Relaxed structures from a DFT study of F at the Σ9 (114)[1-10] symmetric tilt grain boundary in fcc Ir

They can include metastable forms and reference structures, such as a clean host or a free molecule. Learned potentials proposed many of the starting structures, and made any amorphous part.

A periodic cell (FIr199), relaxed in r2SCAN with the first 36 atoms held:
200
Lattice="10.8752 0 0 5.4376 11.5349 0 0 0 23.2829" pbc="T T T"
Ir 4.758 9.458 0.509
Ir 7.477 9.458 0.509
Ir 10.196 9.458 0.509
Ir 12.914 9.458 0.509
Ir 3.399 4.571 0.567
Ir 6.117 4.571 0.567
Ir 8.836 4.571 0.567
Ir 11.555 4.571 0.567
Ir 0.68 0.226 0.78
Ir 3.399 0.226 0.78
Ir 6.117 0.226 0.78
Ir 8.836 0.226 0.78
Ir 6.117 7.232 1.702
Ir 8.836 7.232 1.702
Ir 11.555 7.232 1.702
Ir 14.274 7.232 1.702
Ir 2.039 2.496 1.785
Ir 4.758 2.496 1.785
Ir 7.477 2.496 1.785
Ir 10.196 2.496 1.785
Ir 4.758 4.405 21.476
Ir 7.477 4.405 21.476
Ir 10.196 4.405 21.476
Ir 12.914 4.405 21.476
Ir 6.117 8.802 21.663
Ir 8.836 8.802 21.663
Ir 11.555 8.802 21.663
Ir 14.274 8.802 21.663
Ir 2.039 1.825 22.407
Ir 4.758 1.825 22.407
Ir 7.477 1.825 22.407
Ir 10.196 1.825 22.407
Ir 4.758 6.691 22.827
Ir 7.477 6.691 22.827
Ir 10.196 6.691 22.827
Ir 12.914 6.691 22.827
Ir 6.118 9.693 2.72
Ir 8.838 9.692 2.721
Ir 11.561 9.697 2.717
Ir 14.27 9.698 2.717
Ir 4.758 5.192 2.886
Ir 7.478 5.194 2.884
Ir 10.197 5.191 2.886
Ir 12.915 5.189 2.886
Ir 0.682 0.718 3.383
Ir 3.394 0.718 3.383
Ir 6.112 0.721 3.396
Ir 8.841 0.721 3.396
Ir 4.755 7.771 3.961
Ir 7.477 7.773 3.961
Ir 10.2 7.771 3.96
Ir 12.915 7.767 3.961
Ir 3.398 3.272 4.183
Ir 6.118 3.278 4.176
Ir 8.837 3.278 4.176
Ir 11.557 3.272 4.184
Ir 7.478 10.378 4.887
Ir 10.198 10.374 4.885
Ir 12.915 10.381 4.889
Ir 15.632 10.374 4.885
Ir 3.396 5.84 5.21
Ir 6.118 5.849 5.21
Ir 8.836 5.849 5.21
Ir 11.558 5.84 5.21
Ir 2.041 1.369 5.623
Ir 4.762 1.366 5.625
Ir 7.478 1.376 5.605
Ir 10.194 1.366 5.627
Ir 6.107 8.431 6.217
Ir 8.848 8.431 6.216
Ir 11.56 8.443 6.213
Ir 14.271 8.443 6.213
Ir 2.039 3.885 6.492
Ir 4.75 3.898 6.468
Ir 7.476 3.896 6.451
Ir 10.203 3.899 6.469
Ir 6.111 10.98 7.117
Ir 8.845 10.98 7.117
Ir 11.558 10.976 7.132
Ir 14.273 10.977 7.131
Ir 4.75 6.511 7.498
Ir 7.478 6.543 7.499
Ir 10.205 6.51 7.497
Ir 12.915 6.508 7.504
Ir 3.402 1.985 7.909
Ir 6.119 1.965 7.887
Ir 8.835 1.965 7.887
Ir 11.553 1.985 7.91
Ir 12.914 9.048 8.518
Ir 4.752 9.054 8.521
Ir 7.477 9.075 8.519
Ir 10.202 9.055 8.521
Ir 6.122 4.588 8.628
Ir 8.831 4.587 8.628
Ir 11.578 4.55 8.669
Ir 3.376 4.551 8.668
Ir 2.041 0.048 9.322
Ir 4.748 0.125 9.431
Ir 7.479 0.093 9.424
Ir 10.21 0.125 9.433
Ir 3.397 7.144 9.842
Ir 6.118 7.148 9.836
Ir 8.837 7.148 9.836
Ir 11.557 7.144 9.842
Ir 7.476 2.73 10.018
Ir 4.818 2.758 10.004
Ir 10.135 2.758 10.004
F 2.039 1.87 10.497
Ir 6.128 9.732 10.772
Ir 8.829 9.733 10.772
Ir 11.553 9.72 10.764
Ir 14.28 9.719 10.765
Ir 3.397 4.853 11.164
Ir 6.124 4.859 11.175
Ir 8.832 4.86 11.175
Ir 11.557 4.855 11.164
Ir 6.126 2.064 12.145
Ir 8.827 2.064 12.145
Ir 3.466 2.152 12.138
Ir 11.487 2.152 12.138
Ir 12.915 6.932 12.214
Ir 4.756 6.953 12.214
Ir 7.477 6.978 12.211
Ir 10.199 6.953 12.215
Ir 10.191 11.309 12.41
Ir 12.916 11.301 12.417
Ir 15.642 11.309 12.411
Ir 7.479 11.272 12.529
Ir 2.04 4.285 13.309
Ir 4.756 4.318 13.334
Ir 7.478 4.303 13.337
Ir 10.199 4.317 13.334
Ir 6.109 9.018 13.43
Ir 8.846 9.019 13.43
Ir 11.562 9.041 13.429
Ir 14.269 9.039 13.431
Ir 2.039 1.822 14.339
Ir 4.74 1.837 14.325
Ir 10.213 1.836 14.324
Ir 7.477 1.84 14.359
Ir 3.398 6.345 14.527
Ir 6.12 6.344 14.525
Ir 8.835 6.344 14.526
Ir 11.558 6.345 14.527
Ir 10.201 10.819 15.028
Ir 12.915 10.815 15.024
Ir 15.629 10.819 15.028
Ir 7.478 10.811 15.059
Ir 3.393 3.765 15.59
Ir 6.114 3.76 15.596
Ir 8.839 3.76 15.596
Ir 11.56 3.765 15.589
Ir 4.756 8.265 15.819
Ir 7.477 8.264 15.831
Ir 10.198 8.265 15.819
Ir 12.914 8.261 15.819
Ir 0.675 1.16 16.525
Ir 3.403 1.16 16.525
Ir 6.118 1.157 16.519
Ir 8.836 1.157 16.52
Ir 4.757 5.689 16.843
Ir 7.477 5.684 16.841
Ir 10.197 5.689 16.843
Ir 12.915 5.692 16.842
Ir 6.115 10.166 17.265
Ir 8.84 10.166 17.265
Ir 11.556 10.169 17.264
Ir 14.274 10.168 17.264
Ir 2.039 3.095 17.845
Ir 4.757 3.093 17.844
Ir 7.477 3.089 17.847
Ir 10.198 3.093 17.844
Ir 6.117 7.635 18.099
Ir 8.836 7.635 18.099
Ir 11.555 7.637 18.099
Ir 14.273 7.636 18.099
Ir 2.039 0.565 18.774
Ir 4.755 0.562 18.771
Ir 7.476 0.563 18.79
Ir 10.198 0.562 18.77
Ir 3.4 5.013 19.13
Ir 6.118 5.012 19.131
Ir 8.835 5.012 19.131
Ir 11.554 5.013 19.129
Ir 4.756 9.578 19.546
Ir 7.477 9.579 19.543
Ir 10.198 9.578 19.547
Ir 12.914 9.575 19.542
Ir 3.397 2.489 20.157
Ir 6.115 2.49 20.157
Ir 8.836 2.489 20.157
Ir 11.554 2.489 20.157
Ir 4.757 6.954 20.277
Ir 7.476 6.956 20.277
Ir 10.195 6.954 20.277
Ir 12.914 6.954 20.278
Ir 6.118 11.439 21.079
Ir 8.835 11.438 21.079
Ir 11.557 11.438 21.074
Ir 14.273 11.438 21.075

A periodic cell (FIr199), relaxed in r2SCAN with the first 36 atoms held:
200
Lattice="10.8752 0 0 5.4376 11.5349 0 0 0 23.2829" pbc="T T T"
Ir 4.758 9.458 0.509
Ir 7.477 9.458 0.509
Ir 10.196 9.458 0.509
Ir 12.914 9.458 0.509
Ir 3.399 4.571 0.567
Ir 6.117 4.571 0.567
Ir 8.836 4.571 0.567
Ir 11.555 4.571 0.567
Ir 0.68 0.226 0.78
Ir 3.399 0.226 0.78
Ir 6.117 0.226 0.78
Ir 8.836 0.226 0.78
Ir 6.117 7.232 1.702
Ir 8.836 7.232 1.702
Ir 11.555 7.232 1.702
Ir 14.274 7.232 1.702
Ir 2.039 2.496 1.785
Ir 4.758 2.496 1.785
Ir 7.477 2.496 1.785
Ir 10.196 2.496 1.785
Ir 4.758 4.405 21.476
Ir 7.477 4.405 21.476
Ir 10.196 4.405 21.476
Ir 12.914 4.405 21.476
Ir 6.117 8.802 21.663
Ir 8.836 8.802 21.663
Ir 11.555 8.802 21.663
Ir 14.274 8.802 21.663
Ir 2.039 1.825 22.407
Ir 4.758 1.825 22.407
Ir 7.477 1.825 22.407
Ir 10.196 1.825 22.407
Ir 4.758 6.691 22.827
Ir 7.477 6.691 22.827
Ir 10.196 6.691 22.827
Ir 12.914 6.691 22.827
Ir 6.119 9.695 2.721
Ir 8.836 9.694 2.721
Ir 11.548 9.692 2.728
Ir 14.282 9.693 2.728
Ir 4.759 5.188 2.88
Ir 7.477 5.191 2.883
Ir 10.196 5.188 2.88
Ir 12.915 5.189 2.881
Ir 0.677 0.712 3.385
Ir 3.399 0.712 3.385
Ir 6.122 0.716 3.378
Ir 8.83 0.716 3.378
Ir 4.764 7.765 3.963
Ir 7.477 7.773 3.967
Ir 10.191 7.764 3.962
Ir 12.915 7.765 3.964
Ir 3.398 3.267 4.173
Ir 6.121 3.271 4.173
Ir 8.835 3.271 4.173
Ir 11.558 3.268 4.173
Ir 7.477 10.373 4.902
Ir 10.198 10.373 4.886
Ir 12.915 10.375 4.893
Ir 15.632 10.373 4.887
Ir 3.4 5.843 5.202
Ir 6.115 5.833 5.206
Ir 8.838 5.834 5.207
Ir 11.554 5.843 5.202
Ir 2.04 1.355 5.634
Ir 4.762 1.364 5.61
Ir 7.478 1.365 5.615
Ir 10.195 1.364 5.61
Ir 6.121 8.446 6.216
Ir 8.835 8.446 6.216
Ir 11.552 8.441 6.215
Ir 14.278 8.441 6.215
Ir 2.038 3.894 6.454
Ir 4.759 3.898 6.452
Ir 7.476 3.897 6.457
Ir 10.193 3.898 6.451
Ir 11.549 10.965 7.137
Ir 14.281 10.965 7.137
Ir 6.13 10.985 7.168
Ir 8.825 10.985 7.168
Ir 4.76 6.521 7.5
Ir 7.477 6.528 7.507
Ir 10.196 6.521 7.499
Ir 12.915 6.512 7.491
Ir 3.423 1.975 7.847
Ir 11.53 1.975 7.848
Ir 6.119 1.942 7.892
Ir 8.835 1.942 7.892
Ir 12.915 9.038 8.515
Ir 4.785 9.057 8.527
Ir 7.477 9.09 8.545
Ir 10.17 9.057 8.527
Ir 3.395 4.563 8.633
Ir 6.117 4.566 8.632
Ir 8.836 4.566 8.632
Ir 11.559 4.563 8.633
Ir 4.771 0.076 9.441
Ir 7.479 0.084 9.445
Ir 10.187 0.077 9.441
Ir 3.4 7.129 9.835
Ir 6.116 7.118 9.834
Ir 8.839 7.119 9.834
Ir 11.555 7.129 9.835
Ir 2.039 2.67 9.988
Ir 4.751 2.707 10.004
Ir 7.477 2.72 10.01
Ir 10.203 2.707 10.004
F 2.039 0.611 10.1
Ir 6.118 9.627 10.804
Ir 8.839 9.628 10.805
Ir 11.558 9.684 10.778
Ir 14.275 9.684 10.779
Ir 3.399 4.82 11.173
Ir 6.122 4.83 11.178
Ir 8.833 4.83 11.178
Ir 11.556 4.82 11.173
Ir 6.118 2.083 12.148
Ir 8.836 2.082 12.148
Ir 3.405 2.151 12.175
Ir 11.548 2.151 12.175
Ir 4.751 6.924 12.213
Ir 10.204 6.924 12.213
Ir 12.915 6.946 12.203
Ir 7.478 6.969 12.191
Ir 7.479 11.299 12.432
Ir 10.177 11.315 12.373
Ir 12.916 11.307 12.401
Ir 15.656 11.315 12.373
Ir 2.04 4.3 13.347
Ir 4.763 4.312 13.349
Ir 7.477 4.295 13.344
Ir 10.191 4.312 13.349
Ir 11.557 9.03 13.433
Ir 14.273 9.028 13.434
Ir 6.115 9.01 13.458
Ir 8.839 9.009 13.459
Ir 2.039 1.83 14.365
Ir 4.757 1.828 14.357
Ir 7.476 1.83 14.359
Ir 10.195 1.828 14.357
Ir 3.398 6.348 14.527
Ir 6.12 6.348 14.524
Ir 8.834 6.348 14.523
Ir 11.556 6.348 14.527
Ir 7.478 10.812 14.996
Ir 10.199 10.815 15.017
Ir 12.915 10.812 15.017
Ir 15.631 10.815 15.017
Ir 3.399 3.761 15.602
Ir 6.117 3.759 15.601
Ir 8.836 3.759 15.601
Ir 11.553 3.761 15.601
Ir 4.758 8.265 15.823
Ir 7.477 8.263 15.827
Ir 10.196 8.265 15.824
Ir 12.914 8.26 15.822
Ir 0.677 1.154 16.534
Ir 3.401 1.154 16.534
Ir 6.12 1.15 16.531
Ir 8.834 1.15 16.531
Ir 4.759 5.689 16.845
Ir 7.477 5.686 16.844
Ir 10.196 5.689 16.845
Ir 12.915 5.688 16.845
Ir 6.12 10.166 17.256
Ir 8.835 10.166 17.257
Ir 11.555 10.163 17.261
Ir 14.276 10.163 17.261
Ir 2.039 3.091 17.852
Ir 4.758 3.089 17.851
Ir 7.476 3.09 17.851
Ir 10.195 3.089 17.851
Ir 6.117 7.636 18.101
Ir 8.836 7.636 18.1
Ir 11.554 7.635 18.102
Ir 14.273 7.636 18.101
Ir 2.039 0.56 18.779
Ir 4.758 0.56 18.779
Ir 7.476 0.56 18.783
Ir 10.196 0.56 18.779
Ir 3.4 5.012 19.13
Ir 6.117 5.012 19.131
Ir 8.836 5.012 19.132
Ir 11.554 5.012 19.13
Ir 4.757 9.576 19.544
Ir 7.477 9.576 19.539
Ir 10.197 9.576 19.544
Ir 12.915 9.575 19.54
Ir 3.397 2.488 20.16
Ir 6.116 2.488 20.161
Ir 8.835 2.488 20.161
Ir 11.554 2.488 20.16
Ir 4.757 6.953 20.279
Ir 7.476 6.954 20.278
Ir 10.195 6.953 20.279
Ir 12.914 6.951 20.28
Ir 6.117 11.436 21.081
Ir 8.836 11.436 21.081
Ir 11.555 11.436 21.08
Ir 14.273 11.436 21.08

A periodic cell (FIr199), relaxed in r2SCAN with the first 36 atoms held:
200
Lattice="10.8752 0 0 5.4376 11.5349 0 0 0 23.2829" pbc="T T T"
Ir 4.758 9.458 0.509
Ir 7.477 9.458 0.509
Ir 10.196 9.458 0.509
Ir 12.914 9.458 0.509
Ir 3.399 4.571 0.567
Ir 6.117 4.571 0.567
Ir 8.836 4.571 0.567
Ir 11.555 4.571 0.567
Ir 0.68 0.226 0.78
Ir 3.399 0.226 0.78
Ir 6.117 0.226 0.78
Ir 8.836 0.226 0.78
Ir 6.117 7.232 1.702
Ir 8.836 7.232 1.702
Ir 11.555 7.232 1.702
Ir 14.274 7.232 1.702
Ir 2.039 2.496 1.785
Ir 4.758 2.496 1.785
Ir 7.477 2.496 1.785
Ir 10.196 2.496 1.785
Ir 4.758 4.405 21.476
Ir 7.477 4.405 21.476
Ir 10.196 4.405 21.476
Ir 12.914 4.405 21.476
Ir 6.117 8.802 21.663
Ir 8.836 8.802 21.663
Ir 11.555 8.802 21.663
Ir 14.274 8.802 21.663
Ir 2.039 1.825 22.407
Ir 4.758 1.825 22.407
Ir 7.477 1.825 22.407
Ir 10.196 1.825 22.407
Ir 4.758 6.691 22.827
Ir 7.477 6.691 22.827
Ir 10.196 6.691 22.827
Ir 12.914 6.691 22.827
Ir 6.118 9.688 2.724
Ir 8.837 9.689 2.723
Ir 11.556 9.689 2.722
Ir 14.275 9.689 2.723
Ir 4.757 5.191 2.89
Ir 7.479 5.19 2.889
Ir 10.198 5.19 2.885
Ir 12.914 5.19 2.885
Ir 0.679 0.71 3.38
Ir 3.396 0.712 3.384
Ir 6.117 0.712 3.382
Ir 8.837 0.713 3.384
Ir 4.756 7.761 3.968
Ir 7.48 7.761 3.967
Ir 10.196 7.763 3.965
Ir 12.915 7.763 3.965
Ir 3.397 3.267 4.175
Ir 6.118 3.267 4.178
Ir 8.839 3.267 4.175
Ir 11.556 3.268 4.177
Ir 7.479 10.364 4.892
Ir 10.199 10.372 4.888
Ir 12.913 10.372 4.888
Ir 15.633 10.365 4.892
Ir 3.394 5.837 5.217
Ir 6.118 5.836 5.214
Ir 8.842 5.838 5.217
Ir 11.556 5.844 5.223
Ir 2.038 1.36 5.612
Ir 4.757 1.363 5.615
Ir 7.481 1.363 5.615
Ir 10.2 1.36 5.613
Ir 6.119 8.422 6.215
Ir 8.842 8.432 6.22
Ir 11.556 8.43 6.22
Ir 14.271 8.432 6.22
Ir 2.04 3.888 6.454
Ir 4.757 3.89 6.456
Ir 7.478 3.89 6.456
Ir 10.196 3.888 6.454
Ir 6.119 10.959 7.131
Ir 8.84 10.967 7.132
Ir 11.557 10.973 7.131
Ir 14.274 10.968 7.131
Ir 4.752 6.511 7.512
Ir 7.485 6.511 7.513
Ir 10.211 6.515 7.533
Ir 12.901 6.514 7.533
Ir 11.555 1.917 7.915
Ir 3.398 1.953 7.888
Ir 6.118 1.953 7.893
Ir 8.838 1.953 7.888
Ir 4.761 9.041 8.52
Ir 7.476 9.04 8.519
Ir 10.192 9.059 8.52
Ir 12.92 9.059 8.52
Ir 11.555 4.455 8.615
Ir 6.118 4.564 8.634
Ir 3.384 4.561 8.654
Ir 8.85 4.561 8.654
Ir 2.045 0.067 9.431
Ir 4.757 0.11 9.428
Ir 7.484 0.109 9.428
Ir 10.195 0.068 9.431
Ir 6.119 7.143 9.844
Ir 3.384 7.136 9.862
Ir 8.853 7.135 9.862
Ir 11.557 7.3 9.95
Ir 2.051 2.688 10.021
Ir 4.757 2.722 10.012
Ir 7.479 2.721 10.012
Ir 10.185 2.688 10.021
F 11.555 5.287 10.487
Ir 6.12 9.707 10.778
Ir 8.84 9.722 10.776
Ir 14.275 9.722 10.776
Ir 11.557 9.785 10.774
Ir 3.421 4.85 11.188
Ir 8.814 4.849 11.188
Ir 6.117 4.854 11.184
Ir 11.555 2.099 12.119
Ir 6.117 2.129 12.159
Ir 3.391 2.169 12.161
Ir 8.844 2.167 12.16
Ir 4.759 6.962 12.223
Ir 7.476 6.963 12.222
Ir 10.166 7.03 12.252
Ir 12.944 7.028 12.253
Ir 7.48 11.336 12.414
Ir 15.634 11.336 12.414
Ir 10.189 11.352 12.423
Ir 12.925 11.352 12.423
Ir 10.219 4.332 13.301
Ir 12.891 4.332 13.301
Ir 4.765 4.315 13.356
Ir 7.47 4.315 13.355
Ir 6.118 9.055 13.436
Ir 11.555 9.07 13.412
Ir 8.829 9.052 13.454
Ir 14.281 9.052 13.452
Ir 2.028 1.848 14.35
Ir 4.757 1.845 14.363
Ir 7.477 1.845 14.362
Ir 10.206 1.848 14.35
Ir 3.393 6.35 14.526
Ir 8.843 6.349 14.525
Ir 11.556 6.335 14.498
Ir 6.118 6.356 14.534
Ir 7.481 10.822 15.02
Ir 10.196 10.833 15.031
Ir 12.915 10.833 15.031
Ir 15.631 10.822 15.02
Ir 3.391 3.774 15.59
Ir 6.117 3.773 15.604
Ir 8.844 3.775 15.589
Ir 11.555 3.777 15.575
Ir 4.758 8.273 15.825
Ir 7.478 8.273 15.824
Ir 10.199 8.274 15.818
Ir 12.911 8.274 15.819
Ir 0.679 1.172 16.531
Ir 3.392 1.161 16.526
Ir 6.118 1.163 16.533
Ir 8.843 1.161 16.527
Ir 4.758 5.698 16.85
Ir 7.477 5.698 16.85
Ir 10.197 5.699 16.843
Ir 12.913 5.699 16.843
Ir 6.118 10.177 17.259
Ir 8.837 10.175 17.266
Ir 11.556 10.172 17.264
Ir 14.274 10.175 17.266
Ir 4.748 3.105 17.834
Ir 7.487 3.105 17.834
Ir 2.038 3.1 17.85
Ir 10.197 3.099 17.85
Ir 6.117 7.645 18.099
Ir 8.837 7.644 18.099
Ir 11.555 7.644 18.098
Ir 14.272 7.644 18.099
Ir 2.039 0.565 18.777
Ir 4.757 0.57 18.774
Ir 7.477 0.57 18.774
Ir 10.196 0.565 18.776
Ir 3.396 5.016 19.133
Ir 6.117 5.013 19.135
Ir 8.838 5.016 19.133
Ir 11.555 5.019 19.131
Ir 4.759 9.581 19.544
Ir 7.477 9.581 19.544
Ir 10.195 9.583 19.544
Ir 12.915 9.584 19.544
Ir 3.398 2.492 20.158
Ir 6.117 2.492 20.154
Ir 8.835 2.492 20.158
Ir 11.554 2.491 20.157
Ir 4.757 6.958 20.276
Ir 7.476 6.957 20.276
Ir 10.195 6.959 20.277
Ir 12.913 6.959 20.277
Ir 6.117 11.439 21.078
Ir 8.835 11.44 21.08
Ir 11.555 11.44 21.075
Ir 14.274 11.44 21.079

A periodic cell (FIr199), relaxed in r2SCAN with the first 36 atoms held:
200
Lattice="10.8752 0 0 5.4376 11.5349 0 0 0 23.2829" pbc="T T T"
Ir 4.758 9.458 0.509
Ir 7.477 9.458 0.509
Ir 10.196 9.458 0.509
Ir 12.914 9.458 0.509
Ir 3.399 4.571 0.567
Ir 6.117 4.571 0.567
Ir 8.836 4.571 0.567
Ir 11.555 4.571 0.567
Ir 0.68 0.226 0.78
Ir 3.399 0.226 0.78
Ir 6.117 0.226 0.78
Ir 8.836 0.226 0.78
Ir 6.117 7.232 1.702
Ir 8.836 7.232 1.702
Ir 11.555 7.232 1.702
Ir 14.274 7.232 1.702
Ir 2.039 2.496 1.785
Ir 4.758 2.496 1.785
Ir 7.477 2.496 1.785
Ir 10.196 2.496 1.785
Ir 4.758 4.405 21.476
Ir 7.477 4.405 21.476
Ir 10.196 4.405 21.476
Ir 12.914 4.405 21.476
Ir 6.117 8.802 21.663
Ir 8.836 8.802 21.663
Ir 11.555 8.802 21.663
Ir 14.274 8.802 21.663
Ir 2.039 1.825 22.407
Ir 4.758 1.825 22.407
Ir 7.477 1.825 22.407
Ir 10.196 1.825 22.407
Ir 4.758 6.691 22.827
Ir 7.477 6.691 22.827
Ir 10.196 6.691 22.827
Ir 12.914 6.691 22.827
Ir 6.116 9.684 2.724
Ir 8.839 9.684 2.724
Ir 11.556 9.683 2.725
Ir 14.274 9.683 2.725
Ir 4.759 5.178 2.881
Ir 7.478 5.179 2.881
Ir 10.196 5.179 2.881
Ir 12.915 5.18 2.883
Ir 0.68 0.707 3.385
Ir 3.398 0.707 3.385
Ir 6.117 0.706 3.386
Ir 8.835 0.706 3.386
Ir 4.758 7.751 3.959
Ir 7.477 7.752 3.959
Ir 10.197 7.751 3.959
Ir 12.915 7.753 3.962
Ir 3.4 3.258 4.181
Ir 6.119 3.258 4.181
Ir 8.837 3.257 4.181
Ir 11.556 3.258 4.181
Ir 7.477 10.364 4.891
Ir 10.195 10.363 4.887
Ir 12.915 10.365 4.893
Ir 15.635 10.363 4.887
Ir 3.399 5.822 5.205
Ir 6.118 5.822 5.203
Ir 8.836 5.822 5.202
Ir 11.555 5.822 5.205
Ir 2.041 1.35 5.624
Ir 7.479 1.35 5.627
Ir 4.762 1.35 5.624
Ir 10.196 1.35 5.624
Ir 6.119 8.421 6.206
Ir 8.836 8.421 6.206
Ir 11.555 8.421 6.208
Ir 14.276 8.421 6.208
Ir 2.039 3.871 6.461
Ir 4.761 3.873 6.464
Ir 7.477 3.875 6.464
Ir 10.192 3.872 6.464
Ir 6.117 10.948 7.138
Ir 8.839 10.948 7.138
Ir 11.557 10.948 7.145
Ir 14.274 10.947 7.145
Ir 4.761 6.49 7.488
Ir 7.478 6.494 7.488
Ir 10.194 6.49 7.488
Ir 12.915 6.488 7.488
Ir 3.401 1.928 7.909
Ir 6.119 1.929 7.914
Ir 8.835 1.929 7.914
Ir 11.554 1.928 7.909
Ir 4.764 9.011 8.508
Ir 7.478 9.017 8.517
Ir 10.191 9.011 8.508
Ir 12.915 9.005 8.507
Ir 3.4 4.545 8.636
Ir 6.12 4.55 8.645
Ir 11.554 4.545 8.636
Ir 8.835 4.55 8.644
Ir 2.042 0.075 9.45
Ir 4.759 0.066 9.434
Ir 10.2 0.066 9.434
Ir 7.479 0.057 9.488
Ir 3.401 7.087 9.823
Ir 6.122 7.103 9.836
Ir 8.833 7.103 9.836
Ir 11.554 7.086 9.823
Ir 2.04 2.702 10.034
Ir 4.761 2.701 10.037
Ir 7.477 2.696 10.038
Ir 10.194 2.702 10.037
Ir 14.293 9.619 10.749
Ir 11.541 9.618 10.75
Ir 6.127 9.681 10.758
Ir 8.831 9.681 10.759
Ir 3.403 4.809 11.183
Ir 6.119 4.829 11.191
Ir 8.836 4.828 11.191
Ir 11.553 4.809 11.183
Ir 3.403 2.064 12.175
Ir 6.129 2.072 12.189
Ir 8.825 2.073 12.189
Ir 11.551 2.062 12.174
Ir 4.763 6.925 12.208
Ir 7.477 6.934 12.218
Ir 10.192 6.925 12.207
Ir 12.915 6.958 12.191
Ir 12.917 11.305 12.168
Ir 7.479 11.305 12.387
Ir 10.223 11.275 12.416
Ir 15.61 11.275 12.416
Ir 2.04 4.319 13.351
Ir 4.755 4.303 13.354
Ir 7.478 4.304 13.366
Ir 10.201 4.303 13.354
Ir 6.117 9.041 13.415
Ir 8.838 9.04 13.415
Ir 11.52 8.962 13.41
Ir 14.31 8.964 13.406
F 12.916 11.389 14.286
Ir 4.763 1.845 14.391
Ir 10.19 1.845 14.391
Ir 2.039 1.862 14.382
Ir 7.477 1.911 14.45
Ir 3.394 6.374 14.52
Ir 6.117 6.367 14.533
Ir 8.838 6.368 14.533
Ir 11.561 6.375 14.52
Ir 7.478 10.828 15.014
Ir 10.172 10.827 15.021
Ir 15.66 10.826 15.021
Ir 3.397 3.786 15.61
Ir 6.102 3.798 15.623
Ir 8.852 3.798 15.623
Ir 11.556 3.786 15.611
Ir 4.734 8.296 15.821
Ir 7.477 8.275 15.83
Ir 10.221 8.296 15.821
Ir 12.915 8.368 15.768
Ir 0.678 1.158 16.544
Ir 3.401 1.159 16.544
Ir 6.103 1.184 16.568
Ir 8.851 1.185 16.568
Ir 12.915 5.723 16.84
Ir 4.749 5.724 16.851
Ir 7.478 5.715 16.854
Ir 10.205 5.725 16.85
Ir 11.566 10.205 17.238
Ir 14.265 10.205 17.237
Ir 6.114 10.182 17.273
Ir 8.842 10.182 17.273
Ir 2.039 3.116 17.851
Ir 4.75 3.111 17.865
Ir 7.477 3.108 17.861
Ir 10.204 3.112 17.865
Ir 6.113 7.661 18.104
Ir 8.84 7.661 18.104
Ir 11.565 7.673 18.092
Ir 14.264 7.673 18.092
Ir 2.039 0.573 18.787
Ir 4.755 0.573 18.791
Ir 7.477 0.565 18.767
Ir 10.199 0.573 18.791
Ir 3.402 5.02 19.137
Ir 6.115 5.027 19.137
Ir 8.838 5.027 19.137
Ir 11.551 5.019 19.137
Ir 4.76 9.586 19.544
Ir 10.194 9.586 19.544
Ir 12.915 9.587 19.534
Ir 7.477 9.586 19.55
Ir 3.394 2.496 20.166
Ir 6.118 2.494 20.163
Ir 8.834 2.494 20.163
Ir 11.558 2.496 20.166
Ir 4.75 6.965 20.275
Ir 7.476 6.96 20.278
Ir 10.203 6.966 20.274
Ir 12.914 6.973 20.269
Ir 6.122 11.44 21.099
Ir 8.832 11.44 21.1
Ir 11.555 11.439 21.083
Ir 14.274 11.439 21.083
